Relaxed structures from a DFT study of one H2 molecule in borosilicate glass with four B to 15 Si (modelled as Si30B8O72)

They can include metastable forms, forms that only their symmetry keeps from distorting, and reference structures, such as a clean host or a free molecule. Many lattices were held, and may come from another functional. Learned potentials proposed many of the starting structures, and made any amorphous part.

A cell of the film with one added H2 (8 B, 2 H, 72 O and 30 Si atoms), relaxed in r2SCAN+rVV10:
112
Lattice="11.5515 0.1572 -0.0974 0.1577 11.8172 0.1142 -0.0971 0.1138 11.9483" pbc="T T T"
O 3.448 4.38 0.209
B 3.491 5.744 0.23
Si 1.057 6.837 0.34
Si 0.164 3.895 0.381
O 7.482 10.216 0.402
B 1.667 10.516 0.385
Si 8.813 11.112 0.41
O 0.344 10.775 0.576
O 6.939 4.699 0.677
O 8.319 0.787 0.858
O 2.536 6.465 0.902
O 5.003 9.691 0.973
O 2.38 9.814 1.315
O 0.183 7.543 1.51
O 9.837 10.417 1.461
B 11.164 10.701 1.607
O 0.25 3.852 1.995
Si 3.819 10.1 1.973
Si 6.812 4.226 2.215
Si 7.732 1.247 2.302
O 3.908 11.701 2.273
O 7.632 2.846 2.419
O 6.232 0.669 2.468
O 5.243 4.119 2.602
H 7.612 9.055 2.812
O 9.786 6.643 2.886
Si 11.288 7.248 2.915
O 0.19 10.647 2.929
O 7.515 5.332 3.137
Si 4.797 0.568 3.192
O 2.615 4.032 3.18
Si 1.04 4.35 3.327
O 8.73 0.633 3.41
O 4.003 9.311 3.38
O 0.78 5.949 3.513
H 7.416 8.899 3.515
Si 4.101 3.584 3.621
O 4.205 1.976 3.663
Si 8.872 5.749 3.876
O 11.275 8.488 3.94
Si 11.297 10.079 4.215
O 9.727 4.443 4.314
O 5.104 11.39 4.575
O 0.435 3.627 4.657
O 9.87 10.638 4.729
B 9.103 11.774 4.686
Si 4.47 9.912 4.823
O 4.374 4.147 5.097
B 10.775 4.094 5.13
O 8.456 6.57 5.203
O 0.847 10.253 5.421
O 5.617 8.998 5.492
O 8.387 0.436 5.722
O 3.17 10.03 5.775
B 2.026 10.786 5.814
O 1.883 0.26 6.164
O 6.345 5.335 6.281
O 10.618 4.058 6.484
Si 5.193 4.246 6.477
Si 7.642 6.239 6.567
O 5.875 2.831 6.871
Si 6.406 9.009 6.912
O 7.556 10.129 6.974
O 4.321 0.707 7.101
O 7.164 7.628 7.189
Si 2.738 0.96 7.343
Si 8.174 11.58 7.263
O 2.463 2.554 7.404
O 4.126 4.628 7.63
O 1.525 4.992 7.646
O 8.621 5.46 7.583
Si 10.156 4.992 7.724
Si 5.558 1.521 7.758
O 11.082 6.337 7.819
O 6.885 0.646 7.87
B 0.891 6.134 8.039
O 5.257 9.232 8.023
Si 2.709 4 8.095
O 9.441 11.569 8.264
O 1.599 7.188 8.527
O 2.308 0.277 8.741
O 10.329 4.171 9.102
O 1.111 9.766 9.1
O 5.101 1.907 9.256
O 5.372 7.014 9.426
Si 4.913 8.578 9.452
Si 9.793 0.356 9.563
O 11.403 0.373 9.573
Si 1.774 8.372 9.6
O 2.684 3.897 9.702
Si 1.407 11.248 9.716
O 9.301 1.871 9.79
O 3.344 8.682 9.774
Si 9.486 3.399 10.245
O 5.589 4.852 10.316
O 8.021 4.039 10.378
B 5.105 6.117 10.405
O 5.798 9.367 10.53
Si 5.046 1.577 10.836
O 9.326 11.288 10.872
O 1.092 7.937 11.014
Si 2.715 3.343 11.214
Si 6.658 4.048 11.215
O 2.13 11.039 11.161
O 5.502 11.864 11.304
O 3.573 1.99 11.359
O 6.139 2.546 11.537
O 4.328 6.547 11.464
O 1.212 3.047 11.706
O 10.222 3.577 11.682
O 0.259 5.551 11.823
Si 5.882 10.363 11.777

A cell of the film with one added H2 (8 B, 2 H, 72 O and 30 Si atoms), relaxed in r2SCAN+rVV10:
112
Lattice="11.5515 0.1572 -0.0974 0.1577 11.8172 0.1142 -0.0971 0.1138 11.9483" pbc="T T T"
O 3.434 4.371 0.209
B 3.478 5.735 0.229
Si 1.042 6.829 0.336
Si 0.151 3.89 0.385
O 7.472 10.197 0.409
B 1.659 10.491 0.384
Si 8.803 11.093 0.415
O 0.339 10.76 0.576
O 6.932 4.693 0.678
O 8.306 0.77 0.859
O 2.521 6.457 0.899
O 4.991 9.657 0.963
O 2.368 9.78 1.311
O 0.165 7.536 1.504
O 9.832 10.408 1.468
B 11.158 10.696 1.61
O 0.244 3.852 2
Si 3.809 10.072 1.962
Si 6.803 4.217 2.214
O 3.892 11.676 2.249
Si 7.712 1.235 2.297
O 7.619 2.835 2.415
O 6.208 0.664 2.455
O 5.234 4.115 2.604
O 9.768 6.643 2.887
Si 11.271 7.249 2.911
O 0.184 10.655 2.932
O 7.507 5.32 3.138
Si 4.769 0.558 3.169
O 2.608 4.052 3.188
Si 1.031 4.357 3.332
O 8.698 0.621 3.416
O 4.001 9.295 3.375
O 0.763 5.954 3.515
O 4.165 1.966 3.623
Si 4.089 3.576 3.617
Si 8.864 5.738 3.877
O 11.258 8.493 3.93
Si 11.288 10.081 4.214
O 9.724 4.434 4.306
O 5.075 11.392 4.561
O 0.433 3.634 4.666
O 9.861 10.639 4.731
B 9.085 11.769 4.693
Si 4.463 9.906 4.815
O 4.377 4.105 5.102
B 10.767 4.093 5.133
O 8.45 6.552 5.208
O 0.84 10.245 5.422
O 5.626 9.008 5.478
O 8.375 0.429 5.732
O 3.163 10.011 5.769
B 2.022 10.771 5.813
O 1.886 0.244 6.165
O 6.332 5.324 6.284
O 10.6 4.056 6.484
Si 5.187 4.229 6.485
Si 7.63 6.227 6.571
O 5.877 2.824 6.899
Si 6.399 9.003 6.906
O 7.551 10.12 6.99
O 4.322 0.697 7.108
O 7.154 7.62 7.184
Si 2.737 0.945 7.346
Si 8.169 11.572 7.275
O 2.456 2.538 7.405
O 4.11 4.617 7.628
O 8.606 5.455 7.595
O 1.507 4.97 7.655
Si 10.141 4.983 7.732
Si 5.555 1.509 7.776
O 11.071 6.325 7.833
O 6.882 0.636 7.89
B 0.88 6.117 8.046
O 5.24 9.214 8.01
Si 2.697 3.983 8.098
O 9.44 11.558 8.27
O 1.596 7.169 8.528
O 2.305 0.26 8.743
O 10.313 4.155 9.106
O 1.107 9.75 9.091
O 5.088 1.888 9.273
O 5.368 7.007 9.429
Si 4.905 8.569 9.446
Si 9.79 0.338 9.574
O 11.4 0.354 9.58
Si 1.767 8.358 9.597
O 2.676 3.876 9.704
Si 1.403 11.229 9.716
O 9.303 1.853 9.806
O 3.337 8.668 9.774
Si 9.475 3.384 10.253
O 5.58 4.843 10.318
O 8.004 4.01 10.377
B 5.098 6.109 10.408
O 5.793 9.371 10.513
H 8.281 7.271 10.587
Si 5.031 1.563 10.854
O 9.318 11.267 10.878
O 1.079 7.928 11.009
Si 2.701 3.33 11.219
Si 6.644 4.037 11.219
O 2.125 11.012 11.161
H 8.337 7.133 11.318
O 5.492 11.853 11.326
O 3.555 1.975 11.373
O 4.317 6.538 11.466
O 6.118 2.541 11.554
O 1.196 3.04 11.71
O 10.206 3.575 11.691
O 0.246 5.543 11.821
Si 5.875 10.346 11.777

A cell of the film with one added H2 (8 B, 2 H, 72 O and 30 Si atoms), relaxed in r2SCAN+rVV10:
112
Lattice="11.5515 0.1572 -0.0974 0.1577 11.8172 0.1142 -0.0971 0.1138 11.9483" pbc="T T T"
O 3.442 4.373 0.217
B 3.486 5.737 0.229
Si 1.055 6.838 0.335
Si 0.162 3.897 0.38
O 7.484 10.197 0.404
B 1.671 10.487 0.378
Si 8.815 11.094 0.41
O 0.352 10.759 0.572
O 6.933 4.689 0.67
O 8.318 0.771 0.852
O 2.533 6.462 0.9
O 5.009 9.649 0.977
O 2.379 9.769 1.3
O 0.176 7.545 1.501
O 9.843 10.41 1.464
B 11.17 10.697 1.605
O 0.256 3.856 1.994
Si 3.814 10.064 1.963
Si 6.812 4.217 2.209
O 3.892 11.669 2.241
Si 7.716 1.234 2.288
O 6.21 0.668 2.432
O 7.628 2.834 2.409
O 5.245 4.116 2.606
O 9.779 6.649 2.882
Si 11.28 7.255 2.907
O 0.196 10.656 2.927
O 7.52 5.321 3.126
Si 4.774 0.557 3.152
O 2.62 4.061 3.185
Si 1.042 4.362 3.326
O 8.694 0.614 3.409
O 3.994 9.294 3.382
O 0.774 5.96 3.506
O 4.163 1.963 3.602
Si 4.097 3.572 3.612
Si 8.874 5.741 3.868
O 11.271 8.496 3.93
Si 11.301 10.085 4.211
O 9.736 4.439 4.298
O 5.093 11.393 4.544
O 0.445 3.639 4.661
O 9.876 10.645 4.728
B 9.091 11.769 4.688
Si 4.471 9.913 4.815
O 4.385 4.08 5.103
B 10.778 4.095 5.126
O 8.454 6.553 5.198
H 2.732 6.941 5.24
O 0.858 10.245 5.415
O 5.633 9.015 5.479
O 8.382 0.431 5.728
O 3.182 10.043 5.778
B 2.031 10.787 5.814
H 3.032 6.983 5.922
O 1.877 0.259 6.168
O 6.33 5.331 6.269
O 10.609 4.055 6.477
Si 5.191 4.231 6.484
Si 7.633 6.227 6.559
O 5.889 2.837 6.919
Si 6.412 9.005 6.904
O 7.568 10.118 6.986
O 4.324 0.713 7.091
O 7.161 7.619 7.177
Si 2.74 0.956 7.344
Si 8.177 11.574 7.27
O 2.457 2.547 7.41
O 4.108 4.631 7.619
O 8.606 5.445 7.579
O 1.502 4.97 7.669
Si 10.143 4.983 7.721
Si 5.558 1.511 7.774
O 11.068 6.331 7.819
O 6.882 0.631 7.882
B 0.876 6.122 8.045
O 5.257 9.217 8.013
Si 2.702 3.991 8.101
O 9.448 11.568 8.266
O 1.591 7.173 8.528
O 2.319 0.265 8.742
O 10.317 4.16 9.097
O 1.117 9.756 9.087
O 5.085 1.871 9.273
O 5.379 7.003 9.426
Si 4.916 8.566 9.445
Si 9.801 0.344 9.57
O 11.411 0.36 9.575
Si 1.774 8.363 9.593
O 2.699 3.884 9.707
Si 1.415 11.234 9.712
O 9.312 1.858 9.807
O 3.346 8.665 9.762
Si 9.483 3.391 10.248
O 5.581 4.837 10.313
O 8.012 4.019 10.374
B 5.101 6.104 10.401
O 5.797 9.363 10.522
Si 5.036 1.556 10.854
O 9.332 11.269 10.873
O 1.093 7.938 11.009
Si 2.713 3.334 11.221
Si 6.649 4.033 11.212
O 2.137 11.014 11.157
O 5.492 11.846 11.333
O 3.564 1.978 11.379
O 6.131 2.533 11.542
O 4.321 6.536 11.457
O 1.205 3.046 11.701
O 10.216 3.586 11.685
O 0.258 5.552 11.818
Si 5.883 10.341 11.784

A cell of the film with one added H2 (8 B, 2 H, 72 O and 30 Si atoms), relaxed in r2SCAN+rVV10:
112
Lattice="11.5515 0.1572 -0.0974 0.1577 11.8172 0.1142 -0.0971 0.1138 11.9483" pbc="T T T"
O 3.443 4.374 0.209
B 3.486 5.738 0.226
Si 1.053 6.836 0.336
Si 0.16 3.896 0.379
O 7.472 10.206 0.414
B 1.662 10.497 0.385
Si 8.808 11.094 0.416
O 0.34 10.759 0.575
O 6.938 4.694 0.67
O 8.319 0.773 0.86
O 2.532 6.46 0.898
O 4.993 9.662 0.96
O 2.371 9.791 1.314
O 0.184 7.542 1.511
O 9.834 10.404 1.469
B 11.161 10.691 1.609
O 0.252 3.855 1.993
Si 3.814 10.08 1.962
Si 6.812 4.22 2.208
O 3.905 11.682 2.249
Si 7.726 1.239 2.298
O 7.629 2.839 2.411
O 6.224 0.665 2.46
O 5.244 4.119 2.601
O 9.78 6.645 2.88
Si 11.285 7.249 2.914
O 0.188 10.647 2.93
O 7.518 5.325 3.128
Si 4.783 0.562 3.17
O 2.617 4.049 3.179
Si 1.04 4.354 3.326
O 8.715 0.629 3.417
O 4.004 9.302 3.375
O 0.773 5.951 3.517
O 4.18 1.97 3.623
Si 4.099 3.579 3.612
Si 8.875 5.741 3.869
O 11.268 8.488 3.939
Si 11.294 10.079 4.215
O 9.734 4.436 4.299
O 5.085 11.395 4.562
O 0.441 3.626 4.657
O 9.867 10.638 4.729
B 9.096 11.772 4.692
Si 4.468 9.91 4.815
O 4.38 4.112 5.096
B 10.777 4.091 5.124
O 8.459 6.555 5.2
O 0.845 10.248 5.422
O 5.629 9.01 5.477
O 8.385 0.431 5.731
O 3.169 10.019 5.77
B 2.026 10.776 5.815
O 1.886 0.249 6.168
O 6.341 5.325 6.273
O 10.613 4.057 6.476
Si 5.194 4.231 6.477
Si 7.639 6.228 6.561
O 5.882 2.824 6.888
Si 6.408 9.003 6.903
O 7.561 10.12 6.984
O 4.323 0.701 7.104
O 7.162 7.62 7.177
Si 2.74 0.951 7.347
Si 8.175 11.573 7.272
O 2.461 2.544 7.404
O 4.12 4.621 7.622
O 1.518 4.979 7.65
O 8.615 5.451 7.583
Si 10.15 4.982 7.723
Si 5.559 1.512 7.768
O 11.077 6.326 7.828
O 6.884 0.635 7.882
B 0.886 6.123 8.043
O 5.253 9.216 8.011
Si 2.706 3.99 8.094
O 9.443 11.561 8.271
O 1.598 7.176 8.528
O 2.309 0.27 8.746
O 10.321 4.15 9.095
O 1.116 9.757 9.092
O 5.094 1.893 9.264
O 5.379 7.007 9.426
Si 4.916 8.569 9.445
Si 9.793 0.341 9.575
O 11.403 0.358 9.581
Si 1.776 8.364 9.597
O 2.687 3.887 9.7
Si 1.408 11.236 9.717
O 9.303 1.855 9.808
O 3.347 8.67 9.769
Si 9.482 3.388 10.247
O 5.584 4.842 10.313
O 8.014 4.023 10.372
B 5.104 6.109 10.403
O 5.803 9.367 10.516
Si 5.039 1.566 10.844
O 9.322 11.267 10.877
O 1.092 7.937 11.011
H 9.274 7.873 10.966
Si 2.711 3.336 11.214
Si 6.653 4.038 11.212
O 2.129 11.021 11.163
O 5.494 11.854 11.315
O 3.565 1.982 11.366
O 6.132 2.538 11.542
O 4.324 6.539 11.459
O 1.205 3.046 11.701
O 10.215 3.581 11.683
H 9.146 7.681 11.676
O 0.255 5.551 11.819
Si 5.878 10.35 11.775

A cell of the film with one added H2 (8 B, 2 H, 72 O and 30 Si atoms), relaxed in r2SCAN+rVV10:
112
Lattice="11.5515 0.1572 -0.0974 0.1577 11.8172 0.1142 -0.0971 0.1138 11.9483" pbc="T T T"
O 3.391 4.391 0.228
B 3.437 5.754 0.245
Si 1.006 6.851 0.35
Si 0.116 3.909 0.39
O 7.434 10.221 0.427
B 1.622 10.519 0.4
Si 8.766 11.117 0.434
O 0.301 10.785 0.593
O 6.887 4.711 0.687
O 8.272 0.794 0.879
O 2.484 6.479 0.916
O 4.956 9.676 0.984
O 2.332 9.81 1.327
O 0.128 7.558 1.517
O 9.795 10.431 1.486
B 11.122 10.718 1.627
O 0.209 3.865 2.004
Si 3.773 10.097 1.981
Si 6.762 4.241 2.225
Si 7.684 1.261 2.319
O 3.866 11.7 2.264
O 7.582 2.861 2.429
O 6.184 0.683 2.487
O 5.193 4.137 2.617
O 9.725 6.67 2.897
Si 11.231 7.267 2.923
O 0.149 10.671 2.948
O 7.464 5.347 3.147
Si 4.74 0.579 3.19
O 2.568 4.069 3.202
Si 0.989 4.37 3.339
O 8.681 0.659 3.436
O 3.957 9.32 3.395
O 0.716 5.965 3.523
O 4.132 1.986 3.639
Si 4.05 3.595 3.629
Si 8.821 5.765 3.886
O 11.224 8.508 3.947
Si 11.251 10.098 4.229
O 9.682 4.461 4.317
O 5.038 11.413 4.582
O 0.386 3.64 4.666
O 9.825 10.658 4.743
B 9.054 11.792 4.708
Si 4.423 9.927 4.836
O 4.337 4.125 5.114
B 10.726 4.11 5.138
O 8.406 6.579 5.216
O 0.803 10.257 5.439
H 3.239 6.711 5.452
O 5.586 9.03 5.497
H 2.736 7.239 5.607
O 8.336 0.445 5.747
O 3.126 10.042 5.794
B 1.98 10.794 5.834
O 1.833 0.267 6.185
O 6.296 5.338 6.288
O 10.565 4.073 6.49
Si 5.151 4.244 6.496
Si 7.59 6.245 6.579
O 5.839 2.839 6.909
Si 6.362 9.02 6.922
O 7.522 10.129 7.003
O 4.273 0.721 7.115
O 7.108 7.632 7.199
Si 8.13 11.585 7.288
Si 2.69 0.971 7.361
O 2.411 2.564 7.418
O 4.076 4.636 7.639
O 8.569 5.469 7.596
O 1.472 4.996 7.671
Si 10.104 5.001 7.736
Si 5.511 1.524 7.784
O 11.031 6.346 7.835
O 6.834 0.643 7.896
O 5.208 9.238 8.03
Si 2.661 4.008 8.11
B 0.84 6.143 8.056
O 9.398 11.579 8.287
O 1.55 7.199 8.539
O 2.263 0.29 8.761
O 10.275 4.174 9.11
O 1.069 9.778 9.108
O 5.047 1.901 9.281
O 5.328 7.024 9.443
Si 4.868 8.588 9.463
Si 9.748 0.363 9.589
O 11.358 0.38 9.596
Si 1.729 8.383 9.611
O 2.647 3.903 9.717
Si 1.362 11.257 9.733
O 9.255 1.877 9.816
O 3.3 8.69 9.786
Si 9.435 3.409 10.26
O 5.535 4.859 10.329
O 7.968 4.044 10.388
B 5.053 6.125 10.419
O 5.756 9.382 10.537
Si 4.994 1.58 10.863
O 9.279 11.293 10.896
O 1.045 7.952 11.024
Si 2.665 3.351 11.23
Si 6.605 4.056 11.228
O 2.086 11.041 11.177
O 5.451 11.869 11.339
O 3.522 1.998 11.385
O 4.275 6.555 11.477
O 6.089 2.555 11.556
O 1.158 3.059 11.71
O 10.169 3.597 11.696
O 0.211 5.565 11.831
Si 5.837 10.365 11.796

A cell of the film with one added H2 (8 B, 2 H, 72 O and 30 Si atoms), relaxed in r2SCAN+rVV10:
112
Lattice="11.5515 0.1572 -0.0974 0.1577 11.8172 0.1142 -0.0971 0.1138 11.9483" pbc="T T T"
O 3.477 4.352 0.197
B 3.517 5.716 0.212
Si 1.086 6.815 0.324
Si 0.191 3.879 0.37
O 7.507 10.188 0.397
B 1.695 10.487 0.365
Si 8.84 11.081 0.399
O 0.374 10.753 0.557
O 6.949 4.688 0.656
O 8.345 0.761 0.836
O 2.564 6.437 0.888
O 5.027 9.654 0.953
O 2.405 9.778 1.293
O 0.214 7.52 1.496
O 9.869 10.399 1.454
B 11.197 10.684 1.592
Si 3.843 10.069 1.949
O 0.282 3.843 1.984
Si 6.836 4.213 2.195
O 3.929 11.672 2.241
Si 7.75 1.231 2.273
O 6.249 0.654 2.434
O 7.653 2.83 2.385
O 5.27 4.109 2.595
O 9.814 6.627 2.874
Si 11.317 7.233 2.902
O 0.228 10.633 2.911
O 7.548 5.313 3.115
Si 4.814 0.548 3.157
O 2.644 4.027 3.172
Si 1.069 4.339 3.318
O 8.737 0.629 3.396
O 4.03 9.288 3.361
O 0.807 5.937 3.508
O 4.217 1.956 3.622
Si 4.128 3.565 3.607
Si 8.904 5.724 3.86
O 11.302 8.477 3.921
Si 11.324 10.067 4.195
O 9.758 4.417 4.292
O 5.125 11.376 4.544
O 0.466 3.612 4.648
O 9.893 10.631 4.689
B 9.125 11.765 4.666
Si 4.498 9.895 4.8
O 4.406 4.104 5.09
B 10.802 4.072 5.116
O 8.491 6.54 5.191
O 0.872 10.244 5.404
O 5.653 8.99 5.466
O 8.422 0.42 5.711
O 3.197 10.012 5.752
B 2.055 10.771 5.793
O 1.918 0.245 6.142
O 6.37 5.316 6.265
O 10.637 4.034 6.468
Si 5.224 4.222 6.469
Si 7.671 6.215 6.553
O 5.911 2.814 6.875
H 10.089 8.744 6.946
Si 6.438 8.991 6.889
O 7.585 10.113 6.96
O 4.355 0.686 7.085
O 7.199 7.611 7.165
H 10.681 9.112 7.208
Si 2.772 0.937 7.327
Si 8.207 11.563 7.25
O 2.498 2.53 7.392
O 4.155 4.608 7.619
O 1.555 4.963 7.632
O 8.644 5.435 7.575
Si 10.176 4.955 7.718
Si 5.589 1.498 7.751
O 11.109 6.291 7.835
O 6.917 0.626 7.861
B 0.917 6.099 8.036
O 5.286 9.205 8
Si 2.74 3.975 8.084
O 9.471 11.556 8.254
O 1.625 7.159 8.515
O 2.337 0.247 8.721
O 10.344 4.12 9.087
O 1.139 9.738 9.08
O 5.124 1.875 9.249
O 5.404 6.991 9.407
Si 4.944 8.555 9.431
Si 9.822 0.325 9.561
O 11.432 0.345 9.561
Si 1.804 8.346 9.584
O 2.712 3.871 9.69
Si 1.436 11.221 9.698
O 9.324 1.833 9.811
O 3.375 8.658 9.751
Si 9.506 3.367 10.245
O 5.611 4.825 10.292
O 8.041 4.008 10.37
B 5.128 6.091 10.382
O 5.829 9.346 10.509
Si 5.068 1.548 10.829
O 9.356 11.244 10.861
O 1.126 7.918 11
O 2.16 11.008 11.142
Si 2.739 3.316 11.202
Si 6.674 4.025 11.201
O 3.591 1.96 11.348
O 5.529 11.837 11.299
O 4.347 6.52 11.438
O 6.155 2.525 11.53
O 1.235 3.027 11.694
O 10.244 3.564 11.678
O 0.287 5.532 11.804
Si 5.911 10.334 11.763

A cell of the film with one added H2 (8 B, 2 H, 72 O and 30 Si atoms), relaxed in r2SCAN+rVV10:
112
Lattice="11.9836 0.0909 0.2505 0.0905 11.5842 0.0179 0.25 0.0179 11.8101" pbc="T T T"
Si 0.642 1.627 0.219
O 10.358 5.906 0.224
Si 3.219 8.201 0.155
Si 0.997 10.227 0.175
Si 10.084 10.132 0.288
O 11.017 1.837 0.414
O 6.684 7.891 0.517
O 8.888 2.776 0.571
O 1.091 0.152 0.704
O 2.252 9.378 0.685
O 11.538 9.744 0.929
B 10.047 2.389 1.192
O 1.27 2.74 1.185
Si 8.113 8.114 1.193
O 9.29 11.11 1.329
O 3.47 7.175 1.386
B 9.9 6.079 1.488
O 8.718 6.726 1.749
O 7.941 9.134 2.442
O 10.268 2.58 2.515
O 3.52 2.916 2.501
O 10.629 5.552 2.492
Si 1.904 2.998 2.634
Si 8.706 10.529 2.748
Si 3.608 7.392 2.986
O 5.871 3.917 3.058
O 1.483 4.497 3.093
O 3.349 8.944 3.333
O 5.439 1.316 3.397
O 7.695 11.55 3.443
Si 4.8 2.776 3.466
O 5.09 6.975 3.505
O 1.387 1.914 3.708
O 8.059 3.329 3.718
B 7.058 4.244 3.67
O 2.477 6.542 3.749
O 9.939 10.237 3.721
Si 9.639 3.06 3.923
B 10.715 5.537 3.853
B 2.102 5.271 4.038
O 0.303 11.164 3.98
O 5.377 10.399 4.141
Si 6.2 0.148 4.187
O 7.173 5.467 4.269
O 2.937 11.374 4.255
Si 3.823 10.031 4.411
Si 1.422 0.511 4.485
O 10.385 4.383 4.51
O 11.184 6.629 4.521
Si 5.923 6.394 4.767
O 9.899 1.833 4.915
Si 11.005 10.522 4.882
O 4.368 3.023 5.007
O 2.406 4.74 5.264
O 11.478 9.098 5.482
O 4.917 5.524 5.688
O 6.55 7.569 5.67
Si 10.789 7.651 5.705
O 9.181 7.821 5.682
O 6.465 0.478 5.762
Si 3.858 4.312 5.839
O 3.66 9.408 5.901
O 1.197 0.752 6.061
B 9.819 1.124 6.073
O 10.336 11.407 6.083
Si 7.817 8.198 6.447
O 7.625 9.798 6.486
Si 6.744 11.034 7.04
O 11.323 7.087 7.114
O 9.333 1.711 7.2
O 3.736 3.858 7.354
Si 3.869 9.851 7.449
Si 1.468 0.445 7.614
O 5.332 10.516 7.618
O 2.745 10.948 7.823
O 7.939 7.664 7.961
O 7.436 0.21 8.214
O 1.901 1.864 8.248
O 7.16 2.837 8.236
O 1.526 7.237 8.337
Si 8.231 1.611 8.369
O 3.759 8.572 8.421
O 12.18 11.528 8.548
Si 11.908 7.457 8.566
O 6.887 5.409 8.721
Si 3.714 4.353 8.879
O 3.736 5.958 8.896
O 11.506 8.979 8.954
Si 2.944 7.346 9.091
Si 7.495 6.811 9.241
Si 6.608 3.927 9.307
B 1.895 2.467 9.468
O 2.434 3.715 9.635
O 5.037 3.772 9.604
O 11.313 6.375 9.596
Si 11.858 10.395 9.649
O 8.932 1.767 9.831
O 6.363 7.652 10.037
H 4.12 0.511 10.068
O 9.954 4.172 10.227
O 8.755 6.536 10.213
H 4.367 1.133 10.399
O 1.193 10.179 10.354
O 1.352 1.804 10.508
Si 10.148 5.762 10.502
O 10.607 10.784 10.629
O 7.402 3.709 10.704
O 2.755 7.526 10.691
Si 8.896 3.072 10.803
B 6.088 8.12 11.285
O 4.911 8.786 11.501
O 9.424 8.811 11.963

A cell of the film with one added H2 (8 B, 2 H, 72 O and 30 Si atoms), relaxed in r2SCAN+rVV10:
112
Lattice="11.9836 0.0909 0.2505 0.0905 11.5842 0.0179 0.25 0.0179 11.8101" pbc="T T T"
Si 0.669 1.613 0.225
Si 3.21 8.195 0.167
Si 0.977 10.208 0.189
Si 10.067 10.12 0.283
O 11.049 1.865 0.371
O 6.665 7.882 0.536
O 8.903 2.761 0.558
O 1.063 0.131 0.731
O 2.233 9.362 0.702
O 11.516 9.719 0.929
B 10.071 2.386 1.166
O 1.289 2.722 1.201
Si 8.102 8.106 1.195
O 9.281 11.106 1.322
O 3.468 7.166 1.394
B 9.905 6.085 1.473
O 8.717 6.719 1.742
O 7.943 9.126 2.446
O 10.295 2.557 2.492
O 3.531 2.929 2.524
O 10.643 5.557 2.47
Si 1.914 2.998 2.649
Si 8.705 10.525 2.745
Si 3.615 7.384 2.993
O 5.894 3.907 3.062
O 1.484 4.5 3.095
O 3.358 8.935 3.342
O 5.439 1.308 3.401
O 7.694 11.543 3.445
Si 4.817 2.776 3.478
O 5.098 6.961 3.503
O 1.401 1.92 3.73
O 8.095 3.342 3.694
B 7.081 4.243 3.666
O 9.944 10.24 3.712
B 10.735 5.536 3.83
O 2.484 6.538 3.763
Si 9.671 3.053 3.898
B 2.111 5.265 4.042
O 0.304 11.173 3.975
Si 6.2 0.142 4.191
O 5.378 10.391 4.151
O 7.186 5.462 4.277
O 2.938 11.367 4.259
Si 3.823 10.025 4.42
Si 1.426 0.508 4.492
O 10.435 4.368 4.476
O 11.178 6.633 4.505
Si 5.934 6.391 4.768
O 9.916 1.831 4.901
Si 11.007 10.527 4.874
O 4.401 3.021 5.024
O 2.424 4.722 5.26
O 11.485 9.102 5.467
O 4.929 5.528 5.697
O 6.559 7.575 5.659
Si 10.796 7.655 5.693
O 9.19 7.829 5.693
O 6.466 0.475 5.765
Si 3.876 4.309 5.847
O 3.654 9.407 5.912
O 1.197 0.737 6.069
B 9.815 1.124 6.058
O 10.333 11.407 6.076
Si 7.821 8.199 6.45
O 7.629 9.799 6.497
Si 6.743 11.034 7.045
H 8.929 4.849 7.148
O 11.355 7.092 7.093
O 9.311 1.714 7.176
H 9.671 4.898 7.204
O 3.743 3.862 7.362
Si 3.867 9.851 7.46
Si 1.467 0.441 7.624
O 5.331 10.513 7.621
O 2.745 10.948 7.839
O 7.924 7.655 7.961
O 7.425 0.22 8.219
O 7.152 2.849 8.237
O 1.888 1.868 8.25
O 1.531 7.228 8.346
Si 8.223 1.621 8.357
O 3.759 8.57 8.431
Si 11.914 7.455 8.556
O 12.179 11.528 8.561
O 6.845 5.416 8.748
Si 3.71 4.352 8.889
O 3.743 5.957 8.912
O 11.51 8.976 8.946
Si 2.947 7.343 9.101
Si 7.477 6.815 9.248
Si 6.593 3.925 9.321
B 1.911 2.46 9.475
O 2.419 3.723 9.632
O 5.023 3.752 9.618
O 11.297 6.373 9.569
Si 11.855 10.388 9.653
O 8.937 1.773 9.813
O 6.362 7.676 10.046
O 9.954 4.175 10.226
O 8.741 6.532 10.212
O 1.183 10.168 10.368
O 1.452 1.761 10.534
Si 10.14 5.767 10.49
O 10.598 10.773 10.627
O 7.403 3.704 10.709
O 2.752 7.522 10.7
Si 8.899 3.071 10.795
B 6.077 8.125 11.298
O 4.899 8.79 11.515
O 10.612 5.945 12.017
O 9.398 8.807 11.953
